Relaxed structures: amorphous Zn31Mg30In29Ga10 oxide

A learned potential made each cell by melting and quenching, and DFT then relaxed it at 0 K.

A cell of the glass, with its volume free (Ga5In13Mg14O55Zn14), relaxed in r2SCAN+rVV10:
101
Lattice="10.6653 0 0 0 10.6653 0 0 0 10.6653" pbc="T T T"
In 9.102 6.04 0.075
O 4.013 6.54 0.174
O 2.156 3.633 0.345
O 7.113 6.809 0.321
O 9.013 0.073 0.43
O 6.253 9.649 0.361
O 4.062 1.412 0.513
O 8.791 4.064 0.629
Mg 0.115 3.628 0.674
O 5.546 4.206 0.652
O 0.424 5.608 0.906
Zn 0.074 0.801 0.98
Mg 5.032 8.216 1.038
Ga 2.59 9.749 1.028
O 7.122 2.052 1.116
O 9.539 7.966 1.08
O 1.566 8.195 1.391
Zn 7.21 0.192 1.595
Mg 2.75 2.282 1.678
Mg 4.305 5.356 1.811
O 1.811 0.497 2.058
O 10.544 2.475 2.222
Ga 5.717 2.871 2.184
Zn 8.58 2.818 2.282
Zn 7.073 5.897 2.313
Ga 1.198 6.599 2.289
O 3.966 9.288 2.339
O 3.971 3.492 2.741
O 5.406 6.919 2.665
O 2.824 6.03 2.879
O 7.005 4.06 3.03
In 9.345 8.54 3.09
O 7.459 9.563 3.14
O 5.952 1.288 3.248
Zn 4.498 0.125 3.349
Mg 3.715 7.701 3.631
O 8.171 6.776 3.723
O 0.179 7.17 3.661
Zn 6.585 7.958 4.024
Zn 0.036 2.82 4.135
In 1.489 10.458 4.083
Mg 2.966 4.555 4.201
Zn 7.366 0.52 4.357
O 8.705 2.108 4.355
O 10.152 9.929 4.362
O 0.845 4.497 4.679
O 2.477 8.761 4.662
O 3.446 0.505 4.885
In 7.27 3.585 5.043
In 9.868 5.921 4.951
O 0.829 1.482 5.284
O 5.24 8.324 5.372
Mg 9.741 0.637 5.747
O 2.994 6.148 5.738
O 3.274 3.5 5.905
O 6.041 5.119 6.02
Mg 2.603 1.738 6.073
O 8.829 4.525 6.106
Zn 1.795 7.705 6.066
Mg 3.852 9.665 6.094
O 7.809 10.632 6.144
O 6.185 2.285 6.235
Zn 4.765 6.547 6.282
Mg 1.845 4.715 6.423
O 0.071 7.026 6.59
O 7.949 7.463 6.683
In 4.95 3.65 7.197
In 6.472 8.776 7.213
Mg 7.631 5.614 7.313
In 9.484 8.702 7.31
Ga 6.886 1.055 7.46
O 2.659 8.878 7.452
O 10.464 10.496 7.515
O 5.283 10.415 7.553
Zn 9.586 3.624 7.78
O 0.78 4.255 7.939
O 2.661 1.258 7.987
O 8.473 2.073 8.247
O 5.175 7.243 8.175
Zn 1.637 10.287 8.314
Mg 0.128 6.173 8.354
O 6.558 4.46 8.578
O 7.897 9.777 8.573
O 3.674 4.142 8.808
O 9.077 5.307 8.763
O 5.91 1.858 9.032
Mg 3.361 7.836 8.964
In 1.834 2.786 9.05
Mg 9.556 0.652 9.16
O 9.797 7.828 9.265
O 1.622 6.952 9.382
In 4.946 0.116 9.705
In 5.624 5.83 9.761
In 7.478 3.075 9.944
O 0.083 2.085 9.99
Zn 4.462 3.003 10.176
O 1.081 10.017 10.233
O 3.72 9.227 10.284
Zn 2.332 5.492 10.426
In 8.112 8.886 10.446
Ga 0.546 8.226 10.475

A cell of the glass, with its volume free (Ga4In14Mg14O56Zn15), relaxed in r2SCAN+rVV10:
103
Lattice="10.7627 0 0 0 10.7627 0 0 0 10.7627" pbc="T T T"
O 2.586 1.717 0.097
O 5.083 10.096 0.176
O 5.345 2.176 0.27
Mg 6.957 3.476 0.276
Mg 7.733 6.693 0.306
In 4.655 8.035 0.5
Zn 10.325 5.186 0.622
Mg 1.596 7.852 0.702
O 8.293 4.886 0.797
Ga 3.797 0.459 0.937
O 2.478 9.881 0.995
O 10.504 0.583 1.167
Zn 3.214 5.065 1.161
O 9.046 8.285 1.199
Ga 7.403 9.155 1.236
In 1.016 2.46 1.517
O 3.21 6.984 1.615
O 6.44 7.622 1.679
O 5.034 4.742 1.87
In 8.597 1.296 1.966
Mg 5.193 2.801 2.189
O 7.056 10.624 2.205
Mg 0.988 10.332 2.327
O 7.189 2.854 2.541
Ga 8.761 4.372 2.547
O 10.255 5.596 2.528
O 9.894 2.871 2.635
O 2.189 3.951 2.606
O 0.828 8.429 2.57
O 4.17 1.166 2.677
Mg 9.927 7.537 2.976
Zn 2.549 7.953 3.247
O 1.332 1.275 3.358
Zn 6.952 6.943 3.455
O 9.282 0.226 3.747
In 4.162 5.339 3.672
O 3.975 9.105 3.665
Mg 0.856 5.02 3.91
O 7.752 5.124 3.919
Zn 7.716 9.928 3.987
Ga 4.577 -0.001 4.054
O 8.354 8.113 4.137
O 4.754 3.354 4.227
In 2.851 2.385 4.288
O 2.432 6.298 4.343
In 10.307 1.719 4.618
In 6.844 3.189 4.61
O 5.409 6.731 4.631
O 10.505 6.639 4.986
O 6.067 10.193 5.017
O 10.206 3.786 5.148
Zn 9.02 5.357 5.416
Zn 4.758 8.505 5.374
O 3.621 0.76 5.532
O 2.123 3.826 5.604
O 7.718 1.83 5.932
Mg 9.236 8.016 5.939
In 1.476 7.071 6.089
O 0.52 0.795 6.251
O 6.703 4.258 6.35
O 2.945 8.562 6.391
Zn 2.103 10.389 6.438
Zn 7.152 0.073 6.537
In 6.076 6.162 6.523
O 8.173 6.512 6.801
In 0.382 3.705 6.995
Zn 3.382 4.005 7.099
O 0.128 8.502 7.08
O 8.431 9.506 7.103
O 5.668 8.184 7.195
Mg 4.37 0.905 7.434
Zn 10.171 10.432 7.4
O 4.231 5.773 7.496
O 0.965 5.733 7.701
In 6.775 2.769 7.772
O 4.584 2.761 7.947
Zn 3.878 7.728 7.981
O 9.308 3.605 8.121
O 6.239 0.704 8.184
O 2.764 0.164 8.294
O 1.86 3.155 8.327
Zn 8.37 5.258 8.434
In 7.301 8.373 8.538
In 0.032 7.296 8.851
O 10.4 0.738 9.037
Mg 1.503 1.433 9.122
O 6.745 4.332 9.234
Zn 5.085 5.465 9.334
O 8.783 6.957 9.361
Mg 1.608 4.741 9.49
Mg 9.606 2.447 9.679
O 3.2 7.919 9.714
Zn 2.453 9.699 9.71
Mg 3.942 2.818 9.837
O 6.08 7.103 9.865
O 0.63 8.919 9.989
O 3.477 4.681 10.087
Mg 6.465 0.628 10.216
O 7.698 9.739 10.159
O 0.849 6.25 10.511
In 9.785 10.035 10.512
O 0.268 3.488 10.61
O 8.068 1.847 10.686

A cell of the glass, with its volume free (Ga5In13Mg14O55Zn14), relaxed in r2SCAN+rVV10:
101
Lattice="10.8172 0 0 0 10.8172 0 0 0 10.8172" pbc="T T T"
Zn 0.284 6.323 0.038
O 6.441 1.355 0.116
Zn 1.298 9.047 0.082
O 9.149 2.284 0.228
Mg 10.599 3.546 0.389
O 2.13 5.83 0.39
O 4.673 9.617 0.416
O 1.385 0.166 0.482
Mg 10.117 0.551 0.576
Ga 5.159 2.562 0.64
Mg 3.379 0.357 0.756
Zn 2.449 3.735 0.804
Mg 6.693 10.247 0.828
Mg 4.752 5.336 0.994
Zn 6.947 7.333 1.098
O 8.713 10.193 1.366
O 3.608 2.154 1.576
Zn 7.895 2.726 1.62
O 6.075 3.825 1.656
In 9.801 8.345 1.821
O 0.825 3.616 2.049
O 10.747 6.362 2.004
O 5.346 6.892 2.044
O 0.956 8.898 2.056
Mg 1.854 6.101 2.336
O 3.425 4.781 2.416
In 4.385 8.75 2.372
O 8.204 7.256 2.492
O 10.362 0.953 2.737
O 8.449 4.132 2.839
O 3.539 10.591 2.839
O 6.263 9.651 2.872
Ga 8.626 0.191 3.064
O 7.355 1.486 3.145
In 1.473 10.617 3.123
Ga 0.215 2.566 3.389
O 2.991 7.451 3.424
In 3.313 3.014 3.601
In 9.56 5.674 3.558
Zn 4.266 6.048 3.718
In 6.607 3.809 3.754
Mg 5.647 0.519 3.887
Mg 7.351 8.241 4
O 1.727 1.698 4.232
O 8.791 9.602 4.231
O 5.123 2.433 4.428
O 10.384 3.668 4.665
Zn 1.616 7.892 4.734
O 5.544 5.308 4.816
O 0.367 6.426 4.883
O 1.014 9.745 4.985
O 2.784 4.402 5.107
O 8.54 6.716 5.098
Zn 1.019 4.707 5.601
O 6.201 8.104 5.653
O 7.462 3.806 5.815
O 5.95 0.357 5.864
In 9.953 9.746 5.903
Zn 1.407 1.124 6.177
In 7 5.999 6.224
O 10.165 1.03 6.315
In 9.333 3.02 6.361
In 6.13 2.26 6.516
Mg 9.953 6.578 6.527
O 2.525 7.659 6.518
Mg 3.876 4.688 6.633
In 4.49 7.768 6.699
Mg 6.591 9.682 6.79
O 10.414 4.683 7.108
O 5.266 5.959 7.432
O 10.643 8.287 7.363
O 8.369 9.75 7.458
O 1.616 2.402 7.622
O 2.072 10.482 7.629
O 4.868 3.341 7.719
Ga 1.588 8.69 7.758
O 7.958 2.082 7.851
O 8.361 6.709 7.883
Zn 9.158 0.633 8.079
O 5.137 9.193 8.106
O 2.664 4.949 8.231
Mg 0.86 4.154 8.527
Zn 3.904 10.536 8.523
Mg 3.243 2.988 8.863
Ga 5.415 4.85 9.017
Zn 8.654 5.242 9.046
In 8.934 8.471 9.019
In 1.32 1.01 9.267
O 2.277 8.248 9.421
O 10.251 0.028 9.457
O 7.098 4.306 9.513
Zn 2.912 6.356 9.525
O 3.513 1.127 9.648
Mg 7.636 2.438 9.749
O 10.289 4.916 9.87
Zn 5.278 8.301 9.899
O 1.379 3.004 10.129
O 4.9 6.404 10.069
O 4.356 3.857 10.348
O 7.231 8.53 10.421
O 10.298 8.076 10.533

A cell of the glass, with its volume free (Ga5In13Mg13O54Zn14), relaxed in r2SCAN+rVV10:
99
Lattice="10.5969 0 0 0 10.5969 0 0 0 10.5969" pbc="T T T"
Zn 6.104 0.694 0.02
O 3.606 7.018 0.034
O 1.389 9.13 0.037
O 10.034 1.139 0.179
Mg 3.99 3.325 0.367
Mg 1.22 5.091 0.793
Zn 6.513 5.276 0.94
O 7.26 7.058 0.882
O 10.492 3.705 1.001
O 4.709 10.212 1.101
O 2.261 1.275 1.159
O 7.737 3.78 1.317
O 9.68 9.254 1.605
Ga 3.8 6.556 1.741
O 7.141 0.63 1.816
O 0.391 6.683 1.839
Zn 9.107 0.485 1.874
In 9.032 7.317 1.854
Mg 1.092 8.581 1.869
O 4.86 2.739 2.029
O 2.688 5.043 2.057
Zn 3.925 1.077 2.284
Mg 6.741 2.471 2.399
O 5.242 5.636 2.565
Zn 6.006 9.765 2.551
In 9.357 3.87 2.784
O 2.82 7.732 2.765
Mg 1.246 1.301 2.856
O 9.988 1.709 3.171
O 1.366 9.979 3.324
In 3.856 3.958 3.428
O 8.448 6.053 3.444
Mg 1.57 6.192 3.43
Zn 6.58 6.363 3.718
O 4.579 0.027 3.826
O 2.403 2.46 3.888
O 6.406 8.389 3.88
Zn 3.127 9.267 3.871
O 7.837 2.824 3.992
O 0.214 4.737 3.992
Ga 9.014 1.524 4.819
O 0.618 7.611 4.824
Ga 0.345 9.509 4.816
O 9.172 10.191 4.8
O 2.81 5.287 4.918
O 5.121 3.155 4.99
In 9.699 6.132 5.216
In 1.324 3.512 5.33
Zn 7.815 8.969 5.339
Ga 5.233 8.093 5.413
In 5.27 1.03 5.502
O 5.77 6.321 5.618
O 3.426 8.345 5.641
Mg 6.982 3.444 5.667
O 1.114 -0.001 6.094
O 10.142 2.383 6.074
O 8.354 4.755 6.075
O 7.323 1.452 6.156
Mg 2.015 6.797 6.321
O 6.171 9.432 6.348
In 4.274 4.697 6.367
O 8.653 7.572 6.466
O 0.532 5.168 6.714
O 2.71 3.239 7.03
O 4.156 0.531 7.082
In 2.583 9.693 7.179
Mg 9.616 3.935 7.33
In 7.25 5.994 7.349
O 6.027 4.161 7.366
Mg 0.36 1.2 7.541
O 1.241 8.082 7.654
Zn 9.956 8.519 7.661
O 3.293 5.934 7.773
In 7.776 0.546 7.988
Zn 3.45 1.9 8.237
Zn 5.409 9.125 8.151
O 9.671 10.423 8.165
In 1.718 4.545 8.418
O 6.159 7.238 8.568
O 0.02 2.92 8.728
O 3.652 9.034 8.835
O 1.857 0.891 8.942
O 8.575 4.904 8.86
Zn 5.982 3.274 9.057
Mg 4.608 6.241 9.229
O 6.755 9.928 9.334
O 7.439 2.054 9.384
Zn 9.718 6.287 9.443
Zn 2.043 7.641 9.508
O 9.228 8.096 9.508
O 0.941 5.998 9.689
O 4.656 1.852 9.77
Mg 7.32 8.122 9.88
In 8.99 3.145 10.242
O 2.249 3.576 10.193
O 5.25 4.657 10.21
Mg 10.168 9.792 10.186
Ga 1.066 2.088 10.37
In 3.065 10.329 10.4

A cell of the glass, with its volume free (Ga4In14Mg14O55Zn14), relaxed in r2SCAN+rVV10:
101
Lattice="10.7805 0 0 0 10.7805 0 0 0 10.7805" pbc="T T T"
Mg 1.633 5.99 0.077
Zn 10.11 7.732 0.229
In 3.723 0.351 0.637
In 7.118 1.462 0.942
In 9.772 4.047 1.064
O 6.819 5.209 1.141
Mg 10.659 0.817 1.17
Zn 4.866 5.408 1.167
O 1.767 7.693 1.218
In 2.136 3.24 1.272
O 10.304 9.446 1.251
O 2.891 5.131 1.381
O 9.664 6.21 1.407
O 4.609 7.43 1.555
O 1.896 0.17 1.692
Zn 7.758 6.774 1.694
O 7.332 8.611 1.774
Ga 1.229 9.217 2.027
O 5.291 10.651 2.008
O 8.827 0.899 2.083
O 0.35 2.584 2.09
Mg 2.966 6.766 2.433
Zn 8.72 9.773 2.443
Zn 5.541 8.745 2.676
O 3.386 2.325 2.807
O 6.617 2.496 2.772
O 9.064 4.121 3.056
In 6.917 4.519 3.422
O 4.804 5.082 3.518
Zn 9.702 5.983 3.461
Zn 8.488 2.045 3.591
Mg 2.228 0.729 3.718
In 5.16 1.243 3.664
O 7.73 6.458 3.699
O 1.359 9.648 3.858
Ga 3.524 3.798 4.017
Zn 0.278 3.077 4.066
O 1.783 4.462 4.139
O 2.934 7.3 4.239
O 8.695 9.56 4.339
O 10.712 7.119 4.549
O 5.571 8.332 4.655
O 3.906 10.682 4.672
Zn 10.541 9.068 4.8
Mg 4.645 6.569 4.873
Mg 2.925 9.056 4.965
O 9.482 2.386 5.097
In 7.659 7.956 5.108
O 6.686 0.915 5.22
O 1.538 1.865 5.161
O 4.371 2.715 5.293
In 1.622 6.121 5.403
O 6.961 4.279 5.546
Mg 5.54 10.119 5.866
Mg 8.406 0.097 6.024
O 10.361 10.551 6.116
Zn 10.724 1.798 6.398
In 6.159 2.588 6.39
O 3.614 5.946 6.395
Zn 2.849 2.235 6.549
O 7.164 9.31 6.725
O 8.464 6.937 6.816
Zn 7.935 5.06 6.959
O 2.759 9.038 7.019
Zn 1.082 10.31 7.158
O 0.736 6.197 7.254
O 5.108 0.239 7.595
O 2.269 0.837 7.908
O 8.434 0.954 7.883
O 0.19 2.949 7.909
O 3.411 3.35 8.078
Zn 9.873 7.395 8.05
In 4.214 5.32 8.235
O 6.293 5.797 8.194
In 6.947 7.807 8.162
Ga 3.584 10.325 8.255
O 6.237 2.783 8.43
In 1.786 7.674 8.382
O 0.186 9.081 8.398
O 8.826 4.523 8.598
Mg 0.06 4.817 8.614
Mg 6.591 0.777 8.795
Mg 9.27 2.489 8.919
Mg 1.362 2.076 9.199
In 9.445 10.341 9.202
Ga 4.461 2.714 9.5
O 3.107 6.602 9.531
O 0.225 6.688 9.644
O 8.595 8.291 9.578
O 5.678 8.454 9.599
In 7.031 4.481 9.806
O 3.222 9.692 9.949
O 10.55 1.145 10.017
O 4.909 4.403 10.181
O 7.663 0.019 10.304
O 5.372 1.357 10.437
O 2.872 2.094 10.494
O 0.706 4.147 10.526
Mg 4.07 8.005 10.542
O 8.29 2.986 10.73
Mg 7.084 9.047 10.726

A cell of the glass, with its volume free (Ga5In13Mg14O55Zn14), relaxed in r2SCAN+rVV10:
101
Lattice="10.7599 0 0 0 10.7599 0 0 0 10.7599" pbc="T T T"
O 4.712 0.8 0.066
O 7.321 2.514 0.305
Ga 3.079 5.114 0.254
Mg 5.755 6.724 0.255
Zn 7.529 9.088 0.331
In 4.231 9.546 0.349
O 2.075 3.394 0.415
O 4.716 4.05 0.535
In 8.817 5.686 0.558
Mg 0.578 7.686 0.606
O 10.034 1.284 0.701
O 10.107 3.966 0.839
O 2.503 8.305 0.897
In 3.699 2.237 1.208
O 7.827 7.414 1.18
O 0.065 9.416 1.556
Mg 6.627 1.374 1.718
Mg 0.926 4.783 1.826
O 10.535 6.429 1.902
O 6.913 10.206 1.922
O 2.772 5.343 2.095
O 5.369 6.468 2.157
O 2.427 1.102 2.309
O 7.686 4.853 2.289
Mg 5.68 4.467 2.4
O 5.321 2.486 2.538
O 4.175 9.278 2.484
In 9.483 10.751 2.464
In 1.936 9.904 2.56
In 9.178 3.417 2.675
In 3.465 7.185 2.677
O 8.233 1.57 2.952
Mg 7.177 6.869 2.967
Ga 5.742 9.754 3.33
O 0.46 3.666 3.422
In 10.355 7.579 3.547
O 1.777 8.141 3.704
O 0.464 0.379 3.843
Zn 1.601 2.092 3.817
O 9.182 9.23 3.883
O 6.338 8.281 4.328
Mg 5.11 2.173 4.408
O 5.718 4.53 4.435
O 5.174 0.239 4.511
O 8.525 6.612 4.553
O 3.273 2.984 4.672
Zn 7.983 1.707 4.901
O 8.858 3.455 4.853
O 3.59 6.456 4.87
Zn 7.557 4.887 5.012
Ga 3.988 4.671 5.064
Zn 10.756 3.801 5.329
Mg 7.901 8.835 5.378
In 10.427 10.241 5.502
Zn 5.108 7.593 5.639
O 0.084 8.001 5.685
O 8.381 10.754 5.799
O 6.382 2.145 5.933
In 2.122 7.7 5.898
O 0.905 2.32 6.181
Mg 9.519 6.689 6.237
Zn 4.478 10.696 6.252
O 3.768 8.869 6.366
Zn 2.774 2.616 6.627
O 10.424 5.095 6.751
O 4.019 4.286 6.921
Zn 5.95 3.622 7.064
O 7.544 4.842 7.077
Zn 7.265 0.801 7.205
O 8.463 8.048 7.211
O 0.268 10.354 7.427
O 3.329 1.005 7.478
O 5.553 7.039 7.494
Zn 9.089 3.782 7.647
Zn 0.111 1.636 7.82
O 2.163 6.653 7.761
O 5.827 10.513 7.802
O 8.766 1.864 7.994
Mg 3.995 5.897 8.017
In 7.447 6.531 8.345
Mg 5.078 8.805 8.325
Zn 9.788 8.946 8.411
Mg 2.032 10.518 8.382
O 5.716 2.736 8.74
In 0.502 5.514 8.66
Mg 4.76 1.057 8.857
O 10.71 3.463 8.935
O 3.392 9.371 9.17
O 9.372 6.297 9.319
O 1.067 1.058 9.577
Mg 2.415 7.683 9.582
O 0.569 8.631 9.581
O 4.031 6.31 9.928
O 8.763 10.018 9.882
In 8.519 1.315 9.964
O 6.901 5.381 10.071
Ga 6.165 3.675 10.201
O 5.853 8.517 10.192
O 1.416 6.01 10.454
Zn 0.12 10.34 10.523
Ga 0.456 2.636 10.585
